Relaxed structures from a DFT study of an adlayer of SiCl on Si-terminated MnP-type RhSi(011) (axes b < a < c)

They can include metastable forms and reference structures, such as a clean host or a free molecule. Learned potentials proposed many of the starting structures, and made any amorphous part.

A slab (Cl12Rh48Si60), relaxed in rev-vdW-DF2 with the first 48 atoms held:
120
Lattice="13.2151 0 0 -5.5688 11.9845 0 0 0 25" pbc="T T F"
Si 12.645 1.027 6
Si 5.431 1.414 6
Si 7.949 4.023 6
Si 0.735 4.41 6
Si 3.253 7.019 6
Si 9.255 7.406 6
Si -1.443 10.016 6
Si 4.559 10.403 6
Rh 10.353 0.718 6.726
Rh 1.421 2.201 6.726
Rh 5.657 3.714 6.726
Rh 9.94 5.197 6.726
Rh 0.961 6.71 6.726
Rh 5.244 8.194 6.726
Rh -3.735 9.707 6.726
Rh 0.548 11.19 6.726
Rh 3.475 0.243 6.992
Rh 7.711 1.756 6.992
Rh -1.221 3.239 6.992
Rh 3.015 4.752 6.992
Rh 7.298 6.235 6.992
Rh -1.681 7.748 6.992
Rh 2.602 9.231 6.992
Rh 6.838 10.744 6.992
Si 3.701 2.543 7.718
Si 9.702 2.93 7.718
Si -0.995 5.539 7.718
Si 5.006 5.926 7.718
Si 7.524 8.535 7.718
Si 0.31 8.922 7.718
Si 2.828 11.531 7.718
Si -4.386 11.918 7.718
Si 0.161 2.173 8.795
Si 6.162 2.559 8.795
Si 8.68 5.169 8.795
Si 1.466 5.556 8.795
Si 3.984 8.165 8.795
Si -3.23 8.552 8.795
Si -0.712 11.161 8.795
Si 5.289 11.548 8.795
Rh 6.848 0.35 9.521
Rh 11.084 1.863 9.521
Rh 2.152 3.346 9.521
Rh 6.388 4.859 9.521
Rh -2.544 6.343 9.521
Rh 1.692 7.856 9.521
Rh 5.975 9.339 9.521
Rh -3.004 10.852 9.521
Rh 4.21 1.409 9.791
Rh 8.461 2.891 9.778
Rh -0.462 4.41 9.777
Rh 3.75 5.934 9.793
Rh 8.045 7.414 9.801
Rh -0.931 8.886 9.822
Rh 3.363 10.39 9.789
Rh 7.577 11.922 9.793
Si 4.409 3.729 10.422
Si 8.23 9.725 10.449
Si 1.09 10.049 10.446
Si 9.159 0.681 10.531
Si 10.463 4.092 10.451
Si 5.726 7.092 10.549
Si 1.898 1.091 10.56
Si -0.271 6.668 10.608
Si 5.601 0.373 11.541
Si 6.971 3.739 11.464
Si -2.459 9.725 11.507
Si 11.589 0.756 11.602
Si 0.933 3.312 11.645
Si 9.475 6.384 11.597
Si 2.167 6.733 11.641
Si 4.787 9.3 11.638
Rh -1.419 3.052 12.222
Rh 3.343 0.077 12.324
Rh 2.939 4.498 12.299
Rh 7.159 6.099 12.294
Rh 2.451 9.076 12.335
Rh 7.648 1.534 12.405
Rh 5.036 2.518 12.438
Rh 6.747 10.531 12.353
Rh 9.13 4.1 12.507
Rh -1.782 7.564 12.507
Rh 8.798 8.541 12.491
Rh -0.23 10.081 12.55
Rh 4.133 11.525 12.703
Rh 0.622 1.022 12.751
Rh 0.191 5.433 12.768
Rh 4.424 6.974 12.75
Si 5.321 4.795 13.118
Si 1.748 11.296 13.09
Si -4.141 10.834 13.199
Si 2.906 2.266 13.334
Si 9.853 1.978 13.356
Si -2.158 5.324 13.394
Si 0.509 7.963 13.374
Si 6.638 8.257 13.387
Si 6.63 2.677 14.242
Si -0.392 3.414 14.336
Si 7.595 4.849 14.264
Si -2.886 8.732 14.323
Si -1.717 10.811 14.274
Si 6.34 11.806 14.313
Si 3.144 5.661 14.379
Si 3.516 9.923 14.383
Si 1.336 2.062 14.912
Si 1.016 6.342 14.888
Si 4.885 8.136 14.86
Si 11.176 1.933 15.241
Cl 10.743 5.253 15.502
Cl 3.872 4.48 15.976
Cl 2.258 10.394 16.011
Cl 6.781 10.652 16.043
Cl 7.536 5.681 16.148
Cl 6.617 2.005 16.192
Cl -1.302 11.523 16.155
Cl -3.286 8.341 16.311
Cl 1.342 1.262 16.801
Cl 0.451 6.139 16.859
Cl 4.755 7.626 16.855
Cl 10.522 1.783 17.203

A slab (Cl12Rh48Si60), relaxed in rev-vdW-DF2 with the first 48 atoms held:
120
Lattice="13.2151 0 0 -5.5688 11.9845 0 0 0 25" pbc="T T F"
Si 12.645 1.027 6
Si 5.431 1.414 6
Si 7.949 4.023 6
Si 0.735 4.41 6
Si 3.253 7.019 6
Si 9.255 7.406 6
Si -1.443 10.016 6
Si 4.559 10.403 6
Rh 10.353 0.718 6.726
Rh 1.421 2.201 6.726
Rh 5.657 3.714 6.726
Rh 9.94 5.197 6.726
Rh 0.961 6.71 6.726
Rh 5.244 8.194 6.726
Rh -3.735 9.707 6.726
Rh 0.548 11.19 6.726
Rh 3.475 0.243 6.992
Rh 7.711 1.756 6.992
Rh -1.221 3.239 6.992
Rh 3.015 4.752 6.992
Rh 7.298 6.235 6.992
Rh -1.681 7.748 6.992
Rh 2.602 9.231 6.992
Rh 6.838 10.744 6.992
Si 3.701 2.543 7.718
Si 9.702 2.93 7.718
Si -0.995 5.539 7.718
Si 5.006 5.926 7.718
Si 7.524 8.535 7.718
Si 0.31 8.922 7.718
Si 2.828 11.531 7.718
Si -4.386 11.918 7.718
Si 0.161 2.173 8.795
Si 6.162 2.559 8.795
Si 8.68 5.169 8.795
Si 1.466 5.556 8.795
Si 3.984 8.165 8.795
Si -3.23 8.552 8.795
Si -0.712 11.161 8.795
Si 5.289 11.548 8.795
Rh 6.848 0.35 9.521
Rh 11.084 1.863 9.521
Rh 2.152 3.346 9.521
Rh 6.388 4.859 9.521
Rh -2.544 6.343 9.521
Rh 1.692 7.856 9.521
Rh 5.975 9.339 9.521
Rh -3.004 10.852 9.521
Rh 4.235 1.413 9.817
Rh 8.456 2.935 9.825
Rh -0.457 4.409 9.808
Rh 3.748 5.884 9.839
Rh 8.058 7.413 9.767
Rh -0.944 8.914 9.79
Rh 3.343 10.402 9.797
Rh 7.577 11.896 9.813
Si 5.769 7.08 10.421
Si 9.089 0.73 10.473
Si 1.948 1.089 10.455
Si 10.467 4.081 10.511
Si -0.279 6.716 10.45
Si 8.257 9.69 10.52
Si 1.034 10.089 10.536
Si 4.417 3.686 10.569
Si 11.582 0.741 11.514
Si 2.228 6.727 11.525
Si 5.661 0.382 11.634
Si 1.018 3.38 11.64
Si 6.938 3.752 11.635
Si 9.479 6.364 11.599
Si 4.739 9.36 11.589
Si -2.437 9.757 11.614
Rh 7.172 6.13 12.211
Rh 3.322 0.088 12.333
Rh -1.322 3.038 12.325
Rh 2.462 9.04 12.313
Rh 7.619 1.563 12.435
Rh -1.758 7.543 12.353
Rh 0.596 1.028 12.515
Rh 0.293 5.531 12.489
Rh 4.465 7.063 12.506
Rh 6.686 10.499 12.458
Rh 4.091 11.53 12.495
Rh 9.192 4.089 12.589
Rh 8.811 8.562 12.598
Rh 2.947 4.587 12.708
Rh -0.19 10.106 12.661
Rh 4.978 2.612 12.756
Si -1.933 5.194 13.214
Si 0.497 7.887 13.229
Si 6.484 8.219 13.247
Si -4.254 10.884 13.211
Si 9.896 1.891 13.285
Si 5.313 4.959 13.31
Si 1.93 11.183 13.334
Si 2.501 2.092 13.385
Si 12.33 1.758 14.283
Si 2.981 7.792 14.256
Si 5.641 11.657 14.298
Si 6.345 1.538 14.427
Si 1.687 5.813 14.38
Si -2.681 7.416 14.536
Si -1.878 11.212 14.535
Si 7.174 5.582 14.561
Si 3.746 3.351 14.691
Si 9.455 5.273 14.842
Si -3.532 9.543 14.992
Si 0.389 11.253 15.07
Cl 6.555 7.596 15.502
Cl 7.255 2.375 16.105
Cl -1.255 7.401 16.108
Cl 3.044 0.481 16.151
Cl -0.361 2.357 16.176
Cl 3.293 8.481 16.168
Cl 1.246 5.285 16.32
Cl 5.392 11.074 16.263
Cl 4.228 3.892 16.604
Cl 10.001 4.371 16.625
Cl -4.473 9.713 16.824
Cl 0.767 10.661 17.009

A slab (Cl13Rh48Si61), relaxed in rev-vdW-DF2 with the first 48 atoms held:
122
Lattice="13.2151 0 0 -5.5688 11.9845 0 0 0 25" pbc="T T F"
Si 12.645 1.027 6
Si 5.431 1.414 6
Si 7.949 4.023 6
Si 0.735 4.41 6
Si 3.253 7.019 6
Si 9.255 7.406 6
Si -1.443 10.016 6
Si 4.559 10.403 6
Rh 10.353 0.718 6.726
Rh 1.421 2.201 6.726
Rh 5.657 3.714 6.726
Rh 9.94 5.197 6.726
Rh 0.961 6.71 6.726
Rh 5.244 8.194 6.726
Rh -3.735 9.707 6.726
Rh 0.548 11.19 6.726
Rh 3.475 0.243 6.992
Rh 7.711 1.756 6.992
Rh -1.221 3.239 6.992
Rh 3.015 4.752 6.992
Rh 7.298 6.235 6.992
Rh -1.681 7.748 6.992
Rh 2.602 9.231 6.992
Rh 6.838 10.744 6.992
Si 3.701 2.543 7.718
Si 9.702 2.93 7.718
Si -0.995 5.539 7.718
Si 5.006 5.926 7.718
Si 7.524 8.535 7.718
Si 0.31 8.922 7.718
Si 2.828 11.531 7.718
Si -4.386 11.918 7.718
Si 0.161 2.173 8.795
Si 6.162 2.559 8.795
Si 8.68 5.169 8.795
Si 1.466 5.556 8.795
Si 3.984 8.165 8.795
Si -3.23 8.552 8.795
Si -0.712 11.161 8.795
Si 5.289 11.548 8.795
Rh 6.848 0.35 9.521
Rh 11.084 1.863 9.521
Rh 2.152 3.346 9.521
Rh 6.388 4.859 9.521
Rh -2.544 6.343 9.521
Rh 1.692 7.856 9.521
Rh 5.975 9.339 9.521
Rh -3.004 10.852 9.521
Rh 3.758 5.925 9.735
Rh 4.24 1.411 9.817
Rh 8.458 2.922 9.785
Rh -0.455 4.41 9.798
Rh 8.048 7.41 9.821
Rh -0.972 8.881 9.762
Rh 3.333 10.387 9.788
Rh 7.585 11.916 9.767
Si 9.114 0.713 10.445
Si 10.476 4.087 10.435
Si 1.953 1.082 10.48
Si 4.421 3.736 10.457
Si -0.322 6.735 10.546
Si 5.747 7.053 10.507
Si 8.272 9.727 10.487
Si 1.006 10.055 10.6
Si 6.952 3.755 11.525
Si 11.653 0.763 11.579
Si 0.984 3.368 11.645
Si 9.466 6.456 11.622
Si 2.228 6.714 11.55
Si 4.735 9.326 11.603
Si -2.395 9.782 11.599
Si 5.646 0.324 11.674
Rh 3 4.546 12.18
Rh 6.731 10.504 12.232
Rh 2.476 9.061 12.329
Rh 3.334 0.088 12.415
Rh 7.641 1.521 12.397
Rh -1.392 3.007 12.352
Rh 7.167 6.033 12.413
Rh 0.714 1.118 12.544
Rh 5.01 2.531 12.47
Rh 9.214 4.095 12.519
Rh 0.234 5.478 12.547
Rh 4.133 11.544 12.462
Rh 4.53 7.077 12.621
Rh -1.715 7.595 12.592
Rh 8.791 8.557 12.554
Rh -0.091 10.153 12.875
Si -2.05 5.275 13.136
Si 9.879 1.877 13.276
Si 5.212 4.813 13.306
Si 6.545 8.255 13.274
Si 2.775 2.368 13.403
Si 0.652 7.731 13.367
Si -4.259 10.896 13.463
Si 1.961 11.278 13.517
Si 6.604 2.635 14.245
Si -0.381 2.242 14.349
Si 7.737 4.715 14.293
Si 2.788 7.649 14.313
Si 5.526 10.947 14.395
Si -1.831 11.043 14.428
Si -3.304 8.847 14.583
Si 0.313 4.462 14.726
Si -0.965 8.799 14.756
Si 13.066 0.007 15.114
Si 3.894 5.609 15.06
Si 2.445 3.762 15.337
Cl 6.132 8.847 15.399
Cl 9.903 1.853 15.455
Si 3.345 11.127 15.537
Cl 2.943 8.889 16.129
Cl 6.338 1.905 16.16
Cl -1.018 5.223 16.176
Cl 8.279 5.345 16.173
Cl -1.918 11.935 16.276
Cl -3.962 8.557 16.52
Cl -0.432 8.645 16.752
Cl 4.804 6.078 16.888
Cl 0.204 0.025 17.169
Cl 2.481 3.096 17.314
Cl 3.185 11.627 17.569

A slab (Cl13Rh48Si61), relaxed in rev-vdW-DF2 with the first 48 atoms held:
122
Lattice="13.2151 0 0 -5.5688 11.9845 0 0 0 25" pbc="T T F"
Si 12.645 1.027 6
Si 5.431 1.414 6
Si 7.949 4.023 6
Si 0.735 4.41 6
Si 3.253 7.019 6
Si 9.255 7.406 6
Si -1.443 10.016 6
Si 4.559 10.403 6
Rh 10.353 0.718 6.726
Rh 1.421 2.201 6.726
Rh 5.657 3.714 6.726
Rh 9.94 5.197 6.726
Rh 0.961 6.71 6.726
Rh 5.244 8.194 6.726
Rh -3.735 9.707 6.726
Rh 0.548 11.19 6.726
Rh 3.475 0.243 6.992
Rh 7.711 1.756 6.992
Rh -1.221 3.239 6.992
Rh 3.015 4.752 6.992
Rh 7.298 6.235 6.992
Rh -1.681 7.748 6.992
Rh 2.602 9.231 6.992
Rh 6.838 10.744 6.992
Si 3.701 2.543 7.718
Si 9.702 2.93 7.718
Si -0.995 5.539 7.718
Si 5.006 5.926 7.718
Si 7.524 8.535 7.718
Si 0.31 8.922 7.718
Si 2.828 11.531 7.718
Si -4.386 11.918 7.718
Si 0.161 2.173 8.795
Si 6.162 2.559 8.795
Si 8.68 5.169 8.795
Si 1.466 5.556 8.795
Si 3.984 8.165 8.795
Si -3.23 8.552 8.795
Si -0.712 11.161 8.795
Si 5.289 11.548 8.795
Rh 6.848 0.35 9.521
Rh 11.084 1.863 9.521
Rh 2.152 3.346 9.521
Rh 6.388 4.859 9.521
Rh -2.544 6.343 9.521
Rh 1.692 7.856 9.521
Rh 5.975 9.339 9.521
Rh -3.004 10.852 9.521
Rh 4.24 1.418 9.794
Rh 8.457 2.913 9.788
Rh -0.447 4.417 9.82
Rh 3.742 5.904 9.784
Rh 8.054 7.401 9.805
Rh -0.947 8.896 9.793
Rh 3.36 10.418 9.779
Rh 7.571 11.924 9.777
Si 1.936 1.104 10.414
Si 9.12 0.726 10.487
Si 4.371 3.722 10.524
Si 10.51 4.047 10.538
Si -0.268 6.705 10.526
Si 5.755 7.076 10.491
Si 8.23 9.71 10.469
Si 1.039 10.076 10.47
Si 6.916 3.709 11.51
Si -2.512 9.658 11.527
Si 5.631 0.319 11.618
Si 11.575 0.838 11.605
Si 9.453 6.326 11.638
Si 2.235 6.659 11.612
Si 4.754 9.3 11.605
Si 0.958 3.385 11.686
Rh 3.312 0.021 12.24
Rh 2.46 9.105 12.183
Rh 7.138 6.046 12.312
Rh 6.701 10.5 12.292
Rh -1.38 3.097 12.438
Rh -1.772 7.465 12.378
Rh 0.606 1.034 12.462
Rh 7.619 1.47 12.465
Rh 5.011 2.483 12.495
Rh 9.109 4.043 12.498
Rh 2.976 4.485 12.507
Rh 4.431 6.981 12.508
Rh 8.764 8.505 12.506
Rh 4.13 11.539 12.54
Rh 0.292 5.532 12.627
Rh -0.252 9.996 12.654
Si 2.689 2.097 13.211
Si -4.273 10.907 13.189
Si 5.214 4.843 13.258
Si 0.702 7.789 13.309
Si 6.506 8.255 13.3
Si 1.836 11.175 13.284
Si 9.846 1.918 13.406
Si -2.074 5.253 13.411
Si 6.655 2.675 14.278
Si 7.667 4.822 14.25
Si -1.771 11.039 14.257
Si 5.819 11.442 14.267
Si -1.533 8.62 14.4
Si 2.57 8.566 14.502
Si -0.434 1.371 14.62
Si -3.769 9.239 14.705
Si 2.443 3.602 14.838
Si 4.77 7.838 14.786
Si 0.597 4.983 15.003
Si 10.86 2.42 15.47
Cl 1.969 10.554 15.545
Si -1.649 4.645 15.693
Cl 8.225 5.59 16.076
Cl 5.455 10.471 16.1
Cl -1.473 11.863 16.103
Cl 6.834 1.94 16.209
Cl 0.767 1.032 16.333
Cl -0.91 8.231 16.33
Cl 3.825 3.635 16.375
Cl 1.548 6.194 16.477
Cl 5.085 6.821 16.552
Cl 8.748 9.145 16.632
Cl 10.28 1.663 17.322
Cl -2.023 5.323 17.621

A slab (Cl13Rh48Si61), relaxed in rev-vdW-DF2 with the first 48 atoms held:
122
Lattice="13.2151 0 0 -5.5688 11.9845 0 0 0 25" pbc="T T F"
Si 12.645 1.027 6
Si 5.431 1.414 6
Si 7.949 4.023 6
Si 0.735 4.41 6
Si 3.253 7.019 6
Si 9.255 7.406 6
Si -1.443 10.016 6
Si 4.559 10.403 6
Rh 10.353 0.718 6.726
Rh 1.421 2.201 6.726
Rh 5.657 3.714 6.726
Rh 9.94 5.197 6.726
Rh 0.961 6.71 6.726
Rh 5.244 8.194 6.726
Rh -3.735 9.707 6.726
Rh 0.548 11.19 6.726
Rh 3.475 0.243 6.992
Rh 7.711 1.756 6.992
Rh -1.221 3.239 6.992
Rh 3.015 4.752 6.992
Rh 7.298 6.235 6.992
Rh -1.681 7.748 6.992
Rh 2.602 9.231 6.992
Rh 6.838 10.744 6.992
Si 3.701 2.543 7.718
Si 9.702 2.93 7.718
Si -0.995 5.539 7.718
Si 5.006 5.926 7.718
Si 7.524 8.535 7.718
Si 0.31 8.922 7.718
Si 2.828 11.531 7.718
Si -4.386 11.918 7.718
Si 0.161 2.173 8.795
Si 6.162 2.559 8.795
Si 8.68 5.169 8.795
Si 1.466 5.556 8.795
Si 3.984 8.165 8.795
Si -3.23 8.552 8.795
Si -0.712 11.161 8.795
Si 5.289 11.548 8.795
Rh 6.848 0.35 9.521
Rh 11.084 1.863 9.521
Rh 2.152 3.346 9.521
Rh 6.388 4.859 9.521
Rh -2.544 6.343 9.521
Rh 1.692 7.856 9.521
Rh 5.975 9.339 9.521
Rh -3.004 10.852 9.521
Rh 4.231 1.426 9.806
Rh 8.451 2.889 9.781
Rh -0.456 4.412 9.764
Rh 3.732 5.902 9.755
Rh 8.059 7.425 9.806
Rh -0.942 8.895 9.804
Rh 3.351 10.395 9.789
Rh 7.577 11.92 9.806
Si 10.459 4.096 10.439
Si 5.764 7.073 10.437
Si 9.15 0.683 10.541
Si 1.921 1.094 10.52
Si 4.374 3.739 10.506
Si 8.233 9.727 10.527
Si 1.048 10.063 10.504
Si -0.25 6.678 10.569
Si 6.948 3.736 11.489
Si 5.628 0.338 11.588
Si 11.583 0.756 11.606
Si 1.001 3.345 11.633
Si 9.47 6.415 11.626
Si 2.218 6.698 11.588
Si 4.816 9.351 11.605
Si -2.491 9.704 11.558
Rh 11.779 3.042 12.195
Rh 3.347 0.075 12.301
Rh 7.141 6.088 12.28
Rh 2.443 9.06 12.297
Rh 7.643 1.498 12.449
Rh 3.011 4.551 12.449
Rh 4.482 7.098 12.386
Rh -1.678 7.512 12.404
Rh 6.742 10.576 12.437
Rh 5.06 2.516 12.479
Rh 9.128 4.115 12.492
Rh 0.636 1.092 12.627
Rh 8.777 8.541 12.577
Rh 0.254 5.374 12.705
Rh -0.206 10.051 12.717
Rh 4.118 11.479 12.71
Si 5.265 4.887 13.195
Si -4.212 10.928 13.297
Si 1.767 11.277 13.336
Si 9.83 1.997 13.352
Si 2.919 2.271 13.355
Si -2.127 5.328 13.354
Si 0.711 7.822 13.368
Si 6.496 8.218 13.418
Si 6.665 2.693 14.276
Si -0.388 3.416 14.267
Si 7.592 4.871 14.254
Si 3.636 9.633 14.252
Si -1.772 11.043 14.308
Si 6.008 11.798 14.342
Si -1.4 8.632 14.506
Si 1.47 6.014 14.659
Si -3.667 9.147 14.758
Si 1.287 2.026 14.868
Si 3.836 5.925 14.85
Si 11.147 2.041 15.23
Si 4.987 7.976 15.289
Cl -2.431 5.486 15.455
Cl 2.154 10.64 15.656
Cl 7.595 5.747 16.124
Cl -1.376 11.885 16.13
Cl 6.792 2.019 16.23
Cl 6.19 10.79 16.176
Cl 4.116 4.541 16.416
Cl -0.679 8.387 16.438
Cl 0.826 5.412 16.556
Cl 1.122 1.128 16.711
Cl 8.991 9.027 16.734
Cl 10.525 2.009 17.206
Cl 5.126 8.044 17.384

A slab (Cl13Rh48Si61), relaxed in rev-vdW-DF2 with the first 48 atoms held:
122
Lattice="13.2151 0 0 -5.5688 11.9845 0 0 0 25" pbc="T T F"
Si 12.645 1.027 6
Si 5.431 1.414 6
Si 7.949 4.023 6
Si 0.735 4.41 6
Si 3.253 7.019 6
Si 9.255 7.406 6
Si -1.443 10.016 6
Si 4.559 10.403 6
Rh 10.353 0.718 6.726
Rh 1.421 2.201 6.726
Rh 5.657 3.714 6.726
Rh 9.94 5.197 6.726
Rh 0.961 6.71 6.726
Rh 5.244 8.194 6.726
Rh -3.735 9.707 6.726
Rh 0.548 11.19 6.726
Rh 3.475 0.243 6.992
Rh 7.711 1.756 6.992
Rh -1.221 3.239 6.992
Rh 3.015 4.752 6.992
Rh 7.298 6.235 6.992
Rh -1.681 7.748 6.992
Rh 2.602 9.231 6.992
Rh 6.838 10.744 6.992
Si 3.701 2.543 7.718
Si 9.702 2.93 7.718
Si -0.995 5.539 7.718
Si 5.006 5.926 7.718
Si 7.524 8.535 7.718
Si 0.31 8.922 7.718
Si 2.828 11.531 7.718
Si -4.386 11.918 7.718
Si 0.161 2.173 8.795
Si 6.162 2.559 8.795
Si 8.68 5.169 8.795
Si 1.466 5.556 8.795
Si 3.984 8.165 8.795
Si -3.23 8.552 8.795
Si -0.712 11.161 8.795
Si 5.289 11.548 8.795
Rh 6.848 0.35 9.521
Rh 11.084 1.863 9.521
Rh 2.152 3.346 9.521
Rh 6.388 4.859 9.521
Rh -2.544 6.343 9.521
Rh 1.692 7.856 9.521
Rh 5.975 9.339 9.521
Rh -3.004 10.852 9.521
Rh 3.754 5.918 9.72
Rh -0.941 8.92 9.744
Rh 4.232 1.415 9.795
Rh 8.466 2.919 9.812
Rh -0.454 4.394 9.799
Rh 8.033 7.405 9.812
Rh 3.341 10.399 9.781
Rh 7.573 11.928 9.779
Si 4.423 3.725 10.449
Si 9.132 0.707 10.513
Si 1.917 1.093 10.531
Si 10.493 4.055 10.495
Si -0.288 6.736 10.471
Si 5.726 7.063 10.495
Si 8.252 9.724 10.466
Si 1.026 10.082 10.547
Si 6.938 3.742 11.534
Si 2.223 6.691 11.541
Si 5.667 0.358 11.643
Si 11.695 0.86 11.646
Si 9.376 6.405 11.597
Si 4.728 9.349 11.597
Si -2.432 9.777 11.558
Si 0.981 3.322 11.702
Rh 3.002 4.531 12.155
Rh -1.763 7.54 12.229
Rh 2.45 9.06 12.243
Rh 3.356 0.104 12.308
Rh 6.713 10.496 12.251
Rh 7.111 6.053 12.384
Rh 7.648 1.533 12.484
Rh 5.008 2.534 12.487
Rh -1.335 3.168 12.473
Rh 9.159 4.1 12.542
Rh 0.271 5.535 12.482
Rh 8.801 8.551 12.544
Rh 4.49 7.087 12.599
Rh 4.133 11.577 12.581
Rh 0.699 1.057 12.697
Rh -0.189 10.089 12.742
Si -2.076 5.381 13.09
Si 9.953 1.897 13.316
Si 5.165 4.824 13.343
Si 6.529 8.25 13.258
Si -4.146 10.868 13.299
Si 2.753 2.332 13.381
Si 0.494 7.766 13.394
Si 1.82 11.237 13.382
Si 2.704 7.621 14.22
Si 6.589 2.689 14.294
Si 7.677 4.797 14.299
Si -1.827 11.019 14.331
Si 5.717 10.884 14.372
Si 0.021 4.274 14.585
Si -3.263 8.829 14.62
Si -0.947 8.742 14.93
Si 12.914 0.485 14.968
Si 11.637 2.446 14.965
Si 3.669 5.547 15.01
Si 3.376 10.971 15.1
Si 2.216 3.672 15.24
Cl 6.198 8.827 15.42
Cl 2.997 8.957 16.047
Cl 3.74 0.087 16.092
Cl 8.049 5.631 16.137
Cl -0.685 5.652 16.06
Cl 6.331 2.095 16.252
Cl 10.48 3.116 16.579
Cl -3.968 8.761 16.571
Cl 9.068 0.08 16.85
Cl 0.407 0.085 16.88
Cl 4.495 6.041 16.88
Cl -0.313 9.124 16.881
Cl 2.212 3.128 17.254

A slab (Cl14Rh48Si62), relaxed in rev-vdW-DF2 with the first 48 atoms held:
124
Lattice="13.2151 0 0 -5.5688 11.9845 0 0 0 25" pbc="T T F"
Si 12.645 1.027 6
Si 5.431 1.414 6
Si 7.949 4.023 6
Si 0.735 4.41 6
Si 3.253 7.019 6
Si 9.255 7.406 6
Si -1.443 10.016 6
Si 4.559 10.403 6
Rh 10.353 0.718 6.726
Rh 1.421 2.201 6.726
Rh 5.657 3.714 6.726
Rh 9.94 5.197 6.726
Rh 0.961 6.71 6.726
Rh 5.244 8.194 6.726
Rh -3.735 9.707 6.726
Rh 0.548 11.19 6.726
Rh 3.475 0.243 6.992
Rh 7.711 1.756 6.992
Rh -1.221 3.239 6.992
Rh 3.015 4.752 6.992
Rh 7.298 6.235 6.992
Rh -1.681 7.748 6.992
Rh 2.602 9.231 6.992
Rh 6.838 10.744 6.992
Si 3.701 2.543 7.718
Si 9.702 2.93 7.718
Si -0.995 5.539 7.718
Si 5.006 5.926 7.718
Si 7.524 8.535 7.718
Si 0.31 8.922 7.718
Si 2.828 11.531 7.718
Si -4.386 11.918 7.718
Si 0.161 2.173 8.795
Si 6.162 2.559 8.795
Si 8.68 5.169 8.795
Si 1.466 5.556 8.795
Si 3.984 8.165 8.795
Si -3.23 8.552 8.795
Si -0.712 11.161 8.795
Si 5.289 11.548 8.795
Rh 6.848 0.35 9.521
Rh 11.084 1.863 9.521
Rh 2.152 3.346 9.521
Rh 6.388 4.859 9.521
Rh -2.544 6.343 9.521
Rh 1.692 7.856 9.521
Rh 5.975 9.339 9.521
Rh -3.004 10.852 9.521
Rh 3.738 5.904 9.734
Rh -0.939 8.919 9.746
Rh 7.579 11.892 9.72
Rh 4.221 1.413 9.834
Rh 8.457 2.913 9.793
Rh -0.456 4.406 9.841
Rh 8.023 7.383 9.767
Rh 3.34 10.393 9.861
Si -0.218 6.721 10.438
Si 9.114 0.711 10.459
Si 1.908 1.088 10.529
Si 4.388 3.731 10.495
Si 10.464 4.073 10.46
Si 5.727 7.084 10.497
Si 8.282 9.67 10.533
Si 1.018 10.063 10.58
Si 11.708 0.762 11.549
Si 6.941 3.751 11.499
Si 5.594 0.382 11.635
Si 9.423 6.437 11.576
Si 2.293 6.79 11.579
Si 4.781 9.336 11.65
Si -2.418 9.823 11.604
Si 1.034 3.397 11.679
Rh -1.726 7.544 12.149
Rh 6.799 10.528 12.179
Rh 7.19 6.113 12.333
Rh 7.618 1.569 12.44
Rh 3.025 4.627 12.398
Rh 3.317 0.091 12.477
Rh 4.979 2.546 12.534
Rh -1.34 3.065 12.47
Rh 9.17 4.104 12.535
Rh 2.495 9.05 12.484
Rh 0.686 1.158 12.593
Rh 0.28 5.538 12.562
Rh 4.556 7.095 12.606
Rh 4.125 11.534 12.562
Rh 8.892 8.601 12.787
Rh -0.146 10.145 12.828
Si 9.925 1.873 13.017
Si -1.996 5.266 13.135
Si 5.296 4.853 13.176
Si 1.854 11.303 13.211
Si 0.553 7.828 13.312
Si -4.324 10.981 13.304
Si 6.613 8.31 13.396
Si 2.75 2.331 13.453
Si 6.606 2.719 14.297
Si 7.617 4.866 14.297
Si -2.462 7.764 14.311
Si -1.809 11.011 14.509
Si -0.607 2.409 14.615
Si 3.39 5.963 14.572
Si 3.313 8.367 14.579
Si 5.139 11.252 14.716
Si 1.161 5.364 14.767
Si 12.904 0.028 14.894
Si -3.727 9.552 15.076
Si -0.558 8.815 15.164
Si 1.525 3.121 15.337
Cl -2.533 5.837 15.334
Si 5.434 9.004 15.32
Cl 3.928 0.279 16.148
Cl 11.244 2.888 16.166
Cl 7.65 5.734 16.174
Cl 2.173 9.076 16.22
Cl 9.547 0.043 16.295
Cl 6.657 2.093 16.261
Cl 4.375 5.227 16.269
Cl 0.43 6.071 16.617
Cl 0.247 0.118 16.916
Cl 8.987 9.055 17.002
Cl -0.776 9.203 17.205
Cl 2.014 2.917 17.33
Cl 5.659 8.609 17.335
